Relaxed structures from a DFT study of randomly placed Cl atoms on C sites in TiC (Fm-3m); 12.0 per 100 lattice sites, or 24% of the C sites

They can include metastable forms, forms that only their symmetry keeps from distorting, and reference structures, such as a clean host or a free molecule. Many lattices were held, and may come from another functional. Learned potentials proposed many of the starting structures, and made any amorphous part.

A periodic cell (79 C, 25 Cl and 104 Ti atoms), relaxed in PBEsol with the lattice free:
208
Lattice="6.7506 -8.9375 6.719 -11.1761 -6.6825 -0.0472 4.4551 -6.7354 -11.1958" pbc="T T T"
Cl -0.003 -11.17 -9.064
C -4.522 -15.675 -9.032
Cl -2.162 -13.448 -9.01
C -4.466 -11.203 -9.006
Ti -2.469 -10.98 -9.005
C 2.252 -9.042 -8.951
Ti 4.502 -8.989 -8.953
C -2.212 -8.934 -9.027
C 4.438 -6.805 -8.954
Ti -6.477 -11.409 -8.945
Ti 2.494 -11.231 -8.932
Ti -4.641 -13.459 -8.724
Ti -0.044 -8.742 -8.734
Ti 2.29 -6.99 -8.716
Ti 0.433 -13.403 -8.603
Ti -2.23 -18.046 -6.9
Cl -2.152 -15.562 -6.946
Ti 2.281 -9.063 -6.87
Ti -2.246 -8.959 -6.884
Ti 4.47 -6.788 -6.856
Ti -4.681 -15.679 -6.799
Ti 6.656 -13.425 -6.79
C -6.683 -11.187 -6.792
Ti 4.472 -11.241 -6.751
C 6.699 -11.2 -6.82
C -2.223 -11.139 -6.766
Ti 0.387 -15.65 -6.699
C 2.363 -15.664 -6.711
C -4.453 -13.422 -6.692
C 0.069 -13.422 -6.665
Ti 2.409 -13.43 -6.675
C 4.51 -13.429 -6.74
Ti -4.442 -11.16 -6.699
C 2.276 -11.222 -6.723
C -4.395 -8.954 -6.723
C 0.015 -8.976 -6.745
C 4.454 -9.01 -6.707
Ti -0.032 -6.754 -6.735
C 2.251 -6.807 -6.657
Ti 0.046 -11.194 -6.56
Ti 2.276 -4.745 -6.551
Ti -2.259 -13.158 -6.541
Ti 0.045 -18.098 -4.831
C -2.237 -17.823 -4.828
Ti 8.929 -13.23 -4.797
Ti 6.705 -11.243 -4.813
Ti -6.689 -10.98 -4.763
Ti 0.014 -8.937 -4.781
Ti 0.18 -4.712 -4.794
Ti 0.012 -13.25 -4.669
C 0.011 -20.13 -4.552
Ti 2.268 -19.931 -4.601
Ti 4.322 -17.898 -4.568
C -4.515 -15.659 -4.556
Ti -2.513 -15.643 -4.613
Ti 6.463 -15.399 -4.574
Ti 0.022 -22.226 -4.474
C 2.228 -17.868 -4.54
Ti 2.468 -15.654 -4.521
C 4.485 -15.657 -4.521
C 2.26 -13.475 -4.495
Ti -4.317 -13.352 -4.54
C -2.216 -13.43 -4.473
Ti 4.475 -13.409 -4.543
C 6.707 -13.383 -4.541
Ti 2.224 -11.424 -4.529
Ti -2.217 -11.347 -4.494
C -4.463 -11.168 -4.511
C 4.468 -11.248 -4.531
C 0.022 -11.146 -4.493
Ti 4.686 -9.219 -4.538
Ti -4.625 -8.955 -4.471
C -6.694 -8.9 -4.458
C -0.06 -6.771 -4.479
C -4.461 -6.74 -4.507
Ti -2.167 -6.689 -4.469
Ti 1.987 -6.555 -4.453
C 2.285 -4.444 -4.463
Cl 6.786 -17.844 -4.407
Cl -0.011 -15.68 -4.36
Cl 8.855 -15.691 -4.411
Cl -2.246 -8.984 -4.424
Cl 2.299 -8.93 -4.402
Cl 4.431 -6.739 -4.406
Ti -8.738 -8.92 -4.274
Ti -2.345 -17.81 -2.856
Ti 4.232 -11.211 -2.466
Ti -4.471 -6.68 -2.472
Ti -0.056 -11.238 -2.353
Cl -0.131 -4.328 -2.371
Cl -0.023 -17.948 -2.308
Ti 2.45 -17.844 -2.253
C 2.382 -15.688 -2.253
Ti 4.499 -15.718 -2.285
C 6.753 -15.673 -2.269
Cl -0.056 -13.555 -2.269
Ti 2.425 -13.514 -2.287
C -4.53 -13.373 -2.262
C 4.468 -13.45 -2.295
Cl 8.973 -13.435 -2.291
Ti -2.452 -13.188 -2.283
Cl -6.664 -11.215 -2.332
Ti -4.26 -11.207 -2.335
C 2.17 -11.228 -2.337
Cl 6.626 -11.22 -2.299
C -2.208 -11.115 -2.26
C -8.935 -8.908 -2.251
C -4.514 -8.927 -2.276
Cl 0.006 -8.948 -2.254
Ti -6.692 -8.7 -2.278
C -6.738 -6.621 -2.344
Ti 2.203 -4.589 -2.266
Cl -2.053 -15.612 -2.246
Ti -4.645 -15.431 -2.239
Ti 6.5 -13.659 -2.224
C 4.469 -8.989 -2.19
C -2.257 -6.689 -2.222
Ti 0.013 -6.654 -2.228
C 2.236 -6.734 -2.192
Ti -2.448 -8.906 -1.976
Ti -2.529 -4.515 -2.036
Ti -0.005 -1.887 -1.969
Ti 2.441 -8.88 -1.943
Ti 4.435 -6.899 -1.941
Ti 0.44 -15.737 -1.816
Ti -6.664 -6.498 -0.382
Cl -2.127 -17.871 -0.274
Ti 1.942 -11.293 -0.31
Ti -4.631 -4.463 -0.344
Ti 4.462 -13.695 -0.23
Ti -4.568 -9.255 -0.247
C 6.733 -13.45 -0.103
C -4.491 -11.223 -0.061
Ti -8.967 -9.2 -0.136
C -6.74 -8.971 -0.135
C -6.751 -4.399 -0.082
C 4.519 -15.701 -0.01
C -4.442 -15.585 -0.01
Ti -4.441 -13.366 -0.012
C -2.222 -13.354 -0.012
C 2.241 -13.445 -0.042
Ti -2.211 -11.18 0.007
C -0.041 -11.185 -0.025
Ti 6.707 -11.012 0.032
C -2.222 -8.926 0.042
Cl -8.883 -6.719 0.036
Ti -1.961 -6.682 0.01
C 0.064 -6.713 0.007
Ti 2.199 -6.682 0.038
C 2.225 -4.551 -0.037
C -2.185 -4.532 0.042
Ti -1.981 -2.502 0.039
C 0.058 -2.271 0.04
Ti 2.386 -15.681 0.091
C 0.053 -15.642 0.113
Ti -6.724 -11.291 0.106
Cl 4.377 -11.229 0.103
C 2.239 -8.965 0.07
Ti 4.503 -8.751 0.119
C 4.48 -6.696 0.081
Ti 0.333 -17.857 0.161
Ti -2.247 -15.377 0.224
Ti -0.029 -13.415 0.204
Ti 0.052 -8.941 0.227
Cl -4.425 -6.759 0.151
Ti 0.082 -4.529 0.206
Ti -7.002 -9.185 1.862
C -6.703 -11.181 2.145
Cl 2.315 -11.195 2.112
C -2.231 -15.588 2.236
Ti -0.006 -15.643 2.222
Ti -4.439 -15.378 2.21
Ti 2.026 -13.63 2.197
C -4.443 -13.356 2.197
C -0.03 -13.362 2.231
Cl 4.523 -13.239 2.222
Ti -4.409 -11.345 2.209
C -2.231 -11.139 2.208
Cl -4.525 -8.879 2.16
Ti -2.018 -8.922 2.234
C 2.258 -6.675 2.248
Ti 4.471 -6.676 2.231
Ti -2.211 -13.33 2.25
Cl 6.808 -11.251 2.339
Ti -0.176 -11.16 2.263
C 0.079 -8.941 2.259
C 4.489 -8.804 2.271
Ti 2.243 -8.705 2.263
C -2.067 -6.704 2.284
Ti 0.075 -6.7 2.289
C 0.076 -4.501 2.26
Ti 2.207 -4.536 2.256
Ti 4.579 -10.78 2.621
Ti -2.22 -15.511 4.268
C 2.188 -13.388 4.326
C -4.418 -11.121 4.34
Ti 4.456 -8.78 4.344
Ti -4.391 -13.378 4.385
C -2.222 -13.355 4.427
Ti -0.009 -13.325 4.365
Ti -2.171 -11.162 4.401
C 0.022 -11.137 4.42
Ti 0.053 -8.926 4.443
C 4.492 -6.676 4.391
C -4.42 -15.51 4.473
Ti 2.208 -11.12 4.459
C 2.261 -8.89 4.478
C 4.514 -11.113 4.619

A periodic cell (79 C, 25 Cl and 104 Ti atoms), relaxed in PBEsol with the lattice free:
208
Lattice="-11.1784 0.0255 -6.6602 -4.5491 8.9583 8.9755 4.4998 8.9194 -8.9613" pbc="T T T"
C -6.754 8.861 -13.386
Ti -4.832 8.532 -13.349
C 0.13 8.912 -11.234
Cl -4.332 8.964 -11.152
Ti -8.829 6.642 -11.088
C -6.66 6.671 -11.085
C -8.837 8.912 -11.129
Ti -6.828 8.945 -11.122
Ti -8.876 11.01 -11.108
C -6.72 11.126 -11.123
Ti -1.882 8.632 -11.002
Ti -4.683 11.344 -10.826
Ti -2.126 6.666 -9.134
Ti 0.135 8.914 -9.14
Cl -6.615 4.433 -8.951
C -2.21 8.802 -9.002
C 2.254 8.934 -8.967
Ti -2.093 10.844 -8.983
Ti -9.054 4.502 -8.939
C -8.842 6.715 -8.917
C -4.446 6.724 -8.911
Ti -6.689 6.899 -8.932
Ti -8.759 8.944 -8.873
C -6.702 8.975 -8.904
C -8.911 11.211 -8.919
Ti -6.773 11.181 -8.859
C -6.786 13.418 -8.897
C -4.502 11.191 -8.831
Ti -4.594 8.94 -8.722
Ti -8.912 13.452 -8.694
Ti -2.605 9.031 -7.001
Ti -8.959 2.518 -6.88
C -6.696 2.25 -6.755
Ti -8.873 6.717 -6.772
Cl -2.197 11.348 -6.752
C -11.144 2.287 -6.683
Ti -2.441 4.225 -6.682
C -8.895 4.516 -6.735
C -4.47 4.489 -6.746
C -11.128 6.716 -6.735
C -6.716 6.724 -6.733
Ti -4.677 6.712 -6.662
Cl -2.15 6.733 -6.711
C 2.353 6.665 -6.697
Cl -0.184 8.931 -6.743
Ti 2.407 8.896 -6.732
C -8.955 8.963 -6.741
Ti -6.753 8.978 -6.699
C 2.331 11.108 -6.728
Ti -8.944 11.177 -6.669
C -6.781 11.183 -6.66
Ti 0.327 11.156 -6.652
C -8.99 13.362 -6.651
Ti -8.763 15.41 -6.657
Ti 0.391 6.722 -6.592
Ti -11.169 9.012 -6.643
C -4.611 8.96 -6.643
Ti -4.74 11.201 -6.649
Ti -6.751 13.354 -6.629
C -4.588 13.434 -6.622
C -6.732 15.625 -6.617
Cl -11.179 15.711 -6.612
Ti -6.68 4.509 -6.547
Ti -2.604 13.704 -6.374
Ti -10.903 6.452 -4.761
Ti -6.441 2.511 -4.733
Ti -8.758 8.926 -4.708
Ti -6.718 6.705 -4.646
Ti -11.319 2.236 -4.453
C -11.091 4.406 -4.479
C -2.197 4.388 -4.491
Ti -4.446 4.498 -4.48
Ti -8.901 4.622 -4.51
C -6.674 4.555 -4.516
Ti -2.28 6.338 -4.452
C -8.891 6.719 -4.498
C -4.454 6.723 -4.473
C 0.089 6.667 -4.475
Ti 0.375 8.891 -4.511
Ti -4.718 8.961 -4.462
Cl -2.201 8.976 -4.473
C -9.004 11.143 -4.492
Ti -6.786 11.199 -4.47
C 0.042 11.231 -4.464
Ti -2.243 11.503 -4.458
C -11.214 13.417 -4.455
Ti -9.023 13.371 -4.491
Cl -8.85 2.115 -4.412
C -4.392 2.287 -4.449
C -6.748 8.946 -4.448
C -4.522 11.163 -4.424
Ti -11.197 11.343 -4.445
Ti -4.59 13.222 -4.366
C -6.784 13.345 -4.43
Ti -6.979 15.338 -4.409
C -9.053 15.513 -4.408
Cl -4.61 15.74 -4.444
Ti 0.062 4.424 -4.287
Cl -11.224 8.842 -4.284
C -2.369 13.565 -4.349
Ti -0.262 13.455 -4.205
Ti -11.287 15.561 -4.169
Ti -6.667 4.488 -2.504
Ti -8.983 11.421 -2.47
Ti -11.248 13.382 -2.367
Cl -6.788 2.142 -2.343
Ti -4.237 2.247 -2.26
Ti -2.17 4.274 -2.271
C -4.435 4.47 -2.282
Ti 0.295 6.506 -2.269
Ti -4.452 6.711 -2.27
Cl -11.35 6.761 -2.269
Cl -0.177 8.952 -2.274
Ti 0.268 11.378 -2.275
Ti -0.09 15.7 -2.335
C -2.188 2.223 -2.248
Ti -0.001 2.24 -2.243
Ti -11.02 4.276 -2.192
C -8.901 4.412 -2.169
C 0.01 4.439 -2.241
Cl -6.781 6.812 -2.155
Cl -2.098 6.788 -2.239
Cl -9.095 8.936 -2.212
C -4.599 8.99 -2.172
Ti -6.599 9.219 -2.179
C -11.258 11.249 -2.189
C -6.802 11.238 -2.207
Ti -4.693 11.198 -2.233
Cl -2.219 11.159 -2.171
C -13.449 13.434 -2.16
C -9.006 13.41 -2.19
Ti -6.736 13.386 -2.212
C -4.515 13.404 -2.229
C -0.042 13.441 -2.175
Ti -2.301 13.643 -2.162
Ti -9.036 15.439 -2.167
C -6.731 15.575 -2.239
C -2.282 15.692 -2.163
Ti -9.03 6.403 -2.125
Ti -4.453 15.59 -2.038
Ti -11.545 9.258 -1.916
Ti -2.635 8.94 -1.809
Ti -4.221 4.446 -0.284
Ti -4.482 13.384 -0.183
Ti -2.245 2.212 -0.072
C -2.173 4.449 -0.099
Ti 0.04 4.445 -0.101
Ti -0.23 0.254 -0.039
C -4.434 2.234 -0.041
C -9.009 6.658 0.016
Ti -2.38 6.813 0.047
Ti -13.639 9.007 -0.032
C -6.789 9.021 0.047
C -0.043 11.137 0.001
Cl -9.05 11.195 -0.034
Ti -6.556 11.221 0.049
Ti -0.073 13.19 -0.003
C -6.707 13.412 0.048
C -2.264 13.418 0.039
Ti -2.444 15.635 0.026
Ti -9.24 4.498 0.125
Cl -6.674 4.484 0.074
C -4.538 6.733 0.103
C -11.263 8.946 0.083
Ti -4.581 9.014 0.097
Ti -11.521 11.019 0.089
C -13.549 11.241 0.065
C -4.509 11.231 0.061
Ti -8.729 13.673 0.069
C -4.495 15.62 0.066
Ti -11.284 6.708 0.236
C -13.513 6.75 0.159
Ti -8.964 8.739 0.228
C -2.338 8.991 0.203
Ti -6.703 6.981 0.272
Ti -2.336 11.189 0.273
Ti -1.954 4.236 1.918
Ti -9.068 6.729 2.093
Ti -10.994 8.994 2.101
Cl -4.472 4.561 2.243
Ti -2.109 13.416 2.246
C -6.823 6.813 2.344
Ti -4.753 7.021 2.319
C -8.964 8.99 2.316
C -4.612 9.029 2.318
Ti -6.791 9.058 2.303
Ti -2.539 9.179 2.311
Ti -4.58 11.059 2.335
C -6.783 11.188 2.266
C -2.323 11.236 2.307
Cl -4.578 13.442 2.253
Cl -2.217 6.66 2.383
Cl -13.469 8.964 2.366
Ti -8.974 11.206 2.428
Cl -2.299 4.584 4.387
C -4.602 6.798 4.522
Cl -11.32 8.96 4.528
C -6.751 9.017 4.537
C -2.405 9.047 4.523
Ti -8.73 9.201 4.534
Ti -6.692 11.203 4.511
C -4.543 11.227 4.506
Ti -2.376 11.268 4.494
Ti -6.644 6.793 4.585
Ti -4.615 9.051 4.56
Ti -2.613 7.003 4.784
Ti -6.743 8.959 6.748
C -4.575 8.991 6.784

A periodic cell (79 C, 25 Cl and 104 Ti atoms), relaxed in PBEsol with the lattice free:
208
Lattice="-0.0291 -8.9526 8.9533 -4.4786 8.9348 8.9499 -13.4224 -2.254 -2.2107" pbc="T T T"
C -13.405 -2.276 0.032
Ti -11.278 -2.251 0.026
Ti -9.045 -0.249 0.016
C -11.238 -0.101 0.045
Ti -4.508 -0.059 0.012
Ti -13.387 -4.495 0.087
C -8.953 -2.305 0.055
C -2.233 -0.031 0.072
Ti -13.433 -0.087 0.288
Ti -7.048 0.238 1.974
C -13.395 -4.479 2.25
C -8.975 -4.44 2.244
C -9.037 -0.012 2.227
Ti -2.012 -0.048 2.24
Ti -11.254 -4.283 2.258
Ti -4.182 -2.45 2.304
Ti -13.404 -2.286 2.29
Ti -9.167 -2.272 2.271
C -11.228 -2.237 2.258
Cl -6.679 -2.237 2.265
C -2.182 -2.23 2.262
C -13.431 -0.055 2.305
Ti -11.199 -0.065 2.275
Cl -4.631 -0.067 2.343
Ti -13.174 2.147 2.335
C -2.257 2.1 2.255
C -11.157 2.172 2.252
Ti -9.053 2.268 2.442
Ti -6.65 2.225 4.15
Ti -13.386 -4.479 4.395
C -11.224 -4.454 4.428
Ti -9.185 -4.432 4.445
C -13.385 -2.239 4.424
Ti -13.398 0.002 4.447
Cl -6.671 -0.01 4.43
C -4.444 2.197 4.433
C -13.443 -6.696 4.494
C -9 -6.627 4.466
Cl -6.717 -4.473 4.524
Ti -4.266 -4.407 4.489
C -2.205 -4.395 4.463
Ti -0.161 -4.384 4.473
Ti -11.224 -2.201 4.452
C -8.949 -2.234 4.477
C -4.431 -2.247 4.494
Ti -2.166 -2.201 4.47
C -15.606 -0.022 4.46
C -11.212 -0.038 4.467
Ti -9.184 -0.048 4.482
C -2.175 -0.048 4.474
Ti -2.195 1.985 4.469
Ti -15.7 2.201 4.488
C -13.436 2.166 4.505
Ti -11.236 2.154 4.488
C -8.982 2.19 4.474
Ti -13.458 4.22 4.499
C -11.268 4.386 4.485
Ti -9.179 4.413 4.491
Ti -4.487 4.451 4.51
Cl -6.806 4.434 4.608
C -15.674 4.476 4.559
Ti -11.3 -6.701 4.72
Ti -4.223 -0.079 4.743
Ti -6.739 -2.23 4.842
Ti -13.321 -2.238 6.44
Ti -9.003 -6.56 6.541
Ti -11.179 -4.377 6.501
Ti -2.186 -4.422 6.527
Ti -9.208 2.247 6.486
Ti -4.213 2.247 6.467
Ti -11.265 4.445 6.511
Ti -4.468 -6.468 6.646
Ti -9.011 -2.293 6.649
Ti -4.382 -2.301 6.572
C -8.932 -0.007 6.641
C -6.751 -6.703 6.706
C -2.285 -6.683 6.748
Ti -13.218 -6.465 6.683
C -8.972 -4.45 6.698
C -13.344 -4.417 6.707
C -4.457 -4.438 6.727
C -15.571 -2.231 6.694
C -11.179 -2.244 6.679
C -2.195 -2.217 6.656
Ti -15.4 -0.226 6.662
C -13.385 -0.012 6.679
Ti -11.213 -0.041 6.677
Ti -2.149 0.02 6.688
Cl -15.711 2.209 6.743
C -11.22 2.226 6.705
Cl -6.71 2.245 6.722
Ti -13.253 2.275 6.686
C -13.456 4.447 6.744
C -8.956 4.419 6.731
C -4.476 4.487 6.743
Ti -15.661 4.656 6.715
Ti -8.968 6.478 6.672
Ti -4.481 6.708 6.725
Ti -11.093 -9.044 6.805
Cl -13.533 -8.894 6.758
C -9.053 -8.946 6.806
C -11.207 -6.679 6.791
C -6.675 -2.313 6.841
C -4.433 0.004 6.761
C -15.687 6.71 6.771
Ti -7.006 -8.882 6.851
Ti -6.73 -4.484 6.94
Ti -6.661 -0.257 6.909
Ti -6.648 4.733 6.979
Ti -13.47 6.609 6.951
Ti -1.948 -1.961 8.661
Ti -8.93 -0.193 8.651
Ti -13.468 0.195 8.725
Ti -11.153 6.911 8.695
C -6.824 -8.91 8.908
Ti -6.58 -6.76 8.901
C -4.537 -6.806 8.942
Cl -9.056 -6.696 8.948
Cl -11.139 -4.53 8.944
Cl -2.247 -4.446 8.908
Ti -8.753 -4.282 8.934
Cl -13.443 -2.319 8.928
C -8.934 -2.231 8.943
Ti -10.979 -2.056 8.924
C -11.202 -0.03 8.877
Ti -4.458 0.013 8.894
Ti -11.416 2.01 8.944
Cl -8.971 2.242 8.949
Cl -4.375 2.358 8.913
Cl -11.131 4.479 8.928
Ti -11.438 -7.039 8.973
Ti -2.531 -6.96 8.973
C -13.509 -6.889 8.995
Ti -4.692 -4.723 9.007
C -6.728 -4.492 8.974
Cl -4.318 -2.333 9.038
Ti -6.868 -2.223 8.974
Ti -15.894 -2.023 8.953
C -15.699 0.023 8.974
C -6.674 -0.026 8.953
Ti -15.745 2.186 9.008
C -13.498 2.247 8.958
C -15.703 4.439 8.999
Ti -13.691 4.44 8.994
C -6.691 4.491 9.026
Ti -8.708 4.698 8.985
Ti -4.675 4.767 8.992
C -8.961 6.735 8.973
C -4.462 6.748 8.99
Ti -6.699 6.782 8.997
Ti -4.458 8.765 8.996
Ti -13.429 -4.859 9.118
Ti -6.655 2.192 9.299
Ti -6.75 -4.526 11.018
Ti -6.431 -0.059 10.996
Ti -11.117 -0.014 10.998
C -6.794 -6.681 11.08
Cl -2.302 -2.258 11.132
Cl -8.81 0.026 11.093
Cl -15.616 -6.683 11.158
Ti -4.512 -6.575 11.23
Ti -2.307 -4.855 11.152
C -13.455 -4.653 11.244
C -8.99 -4.543 11.2
C -4.534 -4.497 11.222
Ti -13.339 -2.622 11.214
Ti -8.979 -2.503 11.25
C -15.647 -2.281 11.239
C -11.199 -2.348 11.154
Ti -15.945 -0.262 11.241
Cl -13.526 -0.041 11.229
C -4.455 -0.019 11.198
C -11.119 2.128 11.172
Ti -13.208 2.436 11.217
Ti -11.201 4.169 11.206
C -8.927 4.478 11.226
Ti -6.637 4.493 11.212
C -4.473 4.494 11.216
C -6.762 -2.27 11.255
Cl -15.607 2.163 11.297
C -6.714 2.239 11.283
Ti -11.205 -4.586 11.386
Ti -4.505 2.305 11.408
Ti -15.713 -4.301 11.488
Ti -4.747 -2.363 11.499
Ti -8.961 2.445 11.456
Ti -9.218 -0.073 13.345
Ti -10.997 -2.481 13.406
C -8.958 -2.307 13.427
Cl -11.512 -0.177 13.359
C -4.569 2.258 13.446
Ti -6.737 2.468 13.445
C -4.511 -2.255 13.514
Ti -15.922 -2.227 13.517
Cl -13.463 -2.172 13.478
Ti -6.82 -2.213 13.499
Ti -4.356 -0.081 13.456
C -15.805 -0.001 13.487
Cl -6.81 0.095 13.458
Ti -11.178 2.131 13.467
C -8.971 2.27 13.485
Ti -13.803 0.284 13.717
Ti -4.559 2.278 15.477
C -11.226 -2.27 15.628
Cl -8.951 -0.008 15.607
C -6.751 -2.188 15.709
C -4.521 0.017 15.718
Ti -6.52 -0.03 15.905

A periodic cell (104 C and 104 Ti atoms), relaxed in PBEsol with the lattice free:
208
Lattice="6.4443 -8.5948 6.4473 -10.7429 -6.4478 0.0005 4.2955 -6.4441 -10.7419" pbc="T T T"
C -4.299 -15.041 -8.592
Ti -4.299 -12.891 -8.593
C -2.151 -12.892 -8.593
Ti -0.002 -12.891 -8.593
C -4.299 -10.744 -8.593
Ti -2.15 -10.742 -8.593
C -0.002 -10.743 -8.593
Ti 2.147 -10.742 -8.593
C -2.15 -8.595 -8.593
Ti -0.001 -8.593 -8.593
C 2.147 -8.594 -8.593
Ti 4.295 -8.593 -8.593
Ti 2.147 -6.444 -8.594
C 4.295 -6.445 -8.593
Ti -2.151 -17.189 -6.444
C -0.003 -17.19 -6.443
Ti -4.299 -15.04 -6.444
C -2.151 -15.041 -6.444
Ti -0.002 -15.04 -6.444
C 2.146 -15.04 -6.443
C -4.299 -12.893 -6.444
Ti -2.15 -12.891 -6.444
C -0.002 -12.892 -6.444
Ti 2.147 -12.891 -6.444
C 4.295 -12.891 -6.444
Ti 6.443 -12.89 -6.444
C -6.447 -10.744 -6.444
Ti -4.298 -10.743 -6.445
C -2.15 -10.744 -6.444
Ti -0.002 -10.742 -6.444
C 2.146 -10.743 -6.444
Ti 4.295 -10.742 -6.444
C 6.443 -10.742 -6.444
C -4.299 -8.595 -6.445
Ti -2.15 -8.594 -6.445
C -0.002 -8.594 -6.444
Ti 2.147 -8.593 -6.445
C 4.295 -8.594 -6.444
Ti -0.001 -6.445 -6.445
C 2.147 -6.446 -6.445
Ti 4.296 -6.444 -6.445
Ti 2.148 -4.296 -6.445
C -0.003 -19.339 -4.294
Ti 2.146 -19.337 -4.294
C -2.151 -17.19 -4.295
Ti -0.002 -17.189 -4.295
C 2.146 -17.19 -4.294
Ti 4.295 -17.188 -4.295
C 6.443 -17.189 -4.294
C -4.299 -15.042 -4.295
Ti -2.151 -15.04 -4.295
C -0.003 -15.041 -4.295
Ti 2.146 -15.04 -4.295
C 4.294 -15.04 -4.295
Ti 6.443 -15.039 -4.295
C 8.591 -15.04 -4.295
Ti -4.299 -12.892 -4.296
C -2.151 -12.893 -4.295
Ti -0.002 -12.891 -4.296
C 2.146 -12.892 -4.295
Ti 4.295 -12.891 -4.295
C 6.443 -12.891 -4.295
Ti 8.592 -12.89 -4.295
Ti -6.447 -10.743 -4.296
C -4.299 -10.744 -4.296
Ti -2.15 -10.743 -4.296
C -0.002 -10.743 -4.296
Ti 2.147 -10.742 -4.296
C 4.295 -10.743 -4.295
Ti 6.444 -10.742 -4.296
C -6.447 -8.596 -4.296
Ti -4.298 -8.594 -4.296
C -2.15 -8.595 -4.296
Ti -0.001 -8.594 -4.296
C 2.147 -8.595 -4.296
Ti 4.296 -8.593 -4.296
C -4.298 -6.447 -4.296
Ti -2.149 -6.445 -4.297
C -0.001 -6.446 -4.296
Ti 2.147 -6.445 -4.296
C 4.295 -6.445 -4.296
Ti -0.001 -4.296 -4.297
C 2.147 -4.297 -4.296
Ti -0.003 -19.338 -2.146
Ti -2.151 -17.189 -2.146
C -0.003 -17.19 -2.146
Ti 2.146 -17.189 -2.146
Ti -4.299 -15.041 -2.147
C -2.151 -15.042 -2.146
Ti -0.002 -15.04 -2.147
C 2.146 -15.041 -2.146
Ti 4.295 -15.04 -2.146
C 6.443 -15.04 -2.146
C -4.299 -12.893 -2.147
Ti -2.15 -12.892 -2.147
C -0.002 -12.892 -2.147
Ti 2.147 -12.891 -2.147
C 4.295 -12.892 -2.146
Ti 6.444 -12.891 -2.147
C 8.592 -12.891 -2.146
C -6.447 -10.745 -2.147
Ti -4.298 -10.743 -2.147
C -2.15 -10.744 -2.147
Ti -0.001 -10.743 -2.147
C 2.147 -10.744 -2.147
Ti 4.295 -10.742 -2.147
C 6.443 -10.743 -2.147
C -8.595 -8.596 -2.148
Ti -6.446 -8.595 -2.148
C -4.298 -8.596 -2.148
Ti -2.15 -8.594 -2.148
C -0.001 -8.595 -2.147
Ti 2.147 -8.594 -2.147
C 4.295 -8.594 -2.147
C -6.446 -6.447 -2.148
Ti -4.298 -6.446 -2.148
C -2.15 -6.447 -2.148
Ti -0.001 -6.445 -2.148
C 2.147 -6.446 -2.147
Ti 4.296 -6.445 -2.148
Ti -2.149 -4.297 -2.148
C -0.001 -4.298 -2.148
Ti 2.148 -4.296 -2.148
Ti 0 -2.148 -2.149
C -2.151 -17.191 0.002
Ti -0.002 -17.189 0.002
C -4.299 -15.042 0.002
Ti -2.15 -15.041 0.002
C -0.002 -15.041 0.002
Ti 2.146 -15.04 0.002
C 4.295 -15.041 0.002
Ti -4.298 -12.892 0.001
C -2.15 -12.893 0.002
Ti -0.002 -12.892 0.002
C 2.146 -12.892 0.002
Ti 4.295 -12.891 0.002
C 6.443 -12.892 0.002
Ti -6.446 -10.744 0.001
C -4.299 -10.745 0.001
Ti -2.15 -10.743 0.001
C -0.002 -10.744 0.002
Ti 2.147 -10.743 0.001
C 4.295 -10.743 0.002
Ti 6.444 -10.742 0.002
Ti -8.595 -8.596 0.001
C -6.447 -8.596 0.001
Ti -4.298 -8.595 0.001
C -2.15 -8.596 0.001
Ti -0.001 -8.594 0.001
C 2.147 -8.595 0.001
Ti 4.296 -8.594 0.001
C -8.595 -6.448 0.001
Ti -6.446 -6.447 0.001
C -4.298 -6.447 0.001
Ti -2.149 -6.446 0.001
C -0.001 -6.447 0.001
Ti 2.148 -6.445 0.001
C 4.296 -6.446 0.001
C -6.446 -4.299 0.001
Ti -4.297 -4.298 0
C -2.149 -4.298 0.001
Ti 0 -4.297 0
C 2.148 -4.298 0.001
Ti -2.148 -2.149 0
C -0.001 -2.149 0
Ti 0 0 0
C -6.447 -10.745 2.15
Ti -4.298 -10.744 2.15
Ti -6.446 -8.596 2.149
C -4.298 -8.596 2.15
Ti -2.149 -8.595 2.15
C -0.001 -8.596 2.15
Ti 2.148 -8.594 2.15
C -2.149 -6.447 2.15
Ti -0.001 -6.446 2.149
C 2.147 -6.447 2.15
Ti 4.296 -6.445 2.15
C -0.001 -4.298 2.149
Ti 2.148 -4.297 2.149
Ti -2.151 -17.19 2.151
Ti -4.299 -15.041 2.15
C -2.151 -15.042 2.151
Ti -0.002 -15.041 2.151
C -4.299 -12.894 2.15
Ti -2.15 -12.893 2.15
C -0.002 -12.893 2.151
Ti 2.147 -12.892 2.15
C 4.295 -12.892 2.151
C -2.15 -10.745 2.15
Ti -0.001 -10.743 2.15
C 2.147 -10.744 2.15
Ti 4.296 -10.743 2.15
C 6.444 -10.743 2.15
C 4.295 -8.595 2.15
C -4.299 -15.043 4.299
Ti -2.15 -15.041 4.299
Ti -4.298 -12.893 4.299
C -2.15 -12.894 4.299
Ti -0.001 -12.893 4.299
C 2.147 -12.893 4.299
Ti -2.149 -10.744 4.299
C -0.002 -10.745 4.299
Ti 2.147 -10.743 4.299
C 4.295 -10.744 4.299
Ti -0.001 -8.595 4.298
C 2.147 -8.596 4.299
Ti 4.296 -8.594 4.298
C 4.296 -6.447 4.298
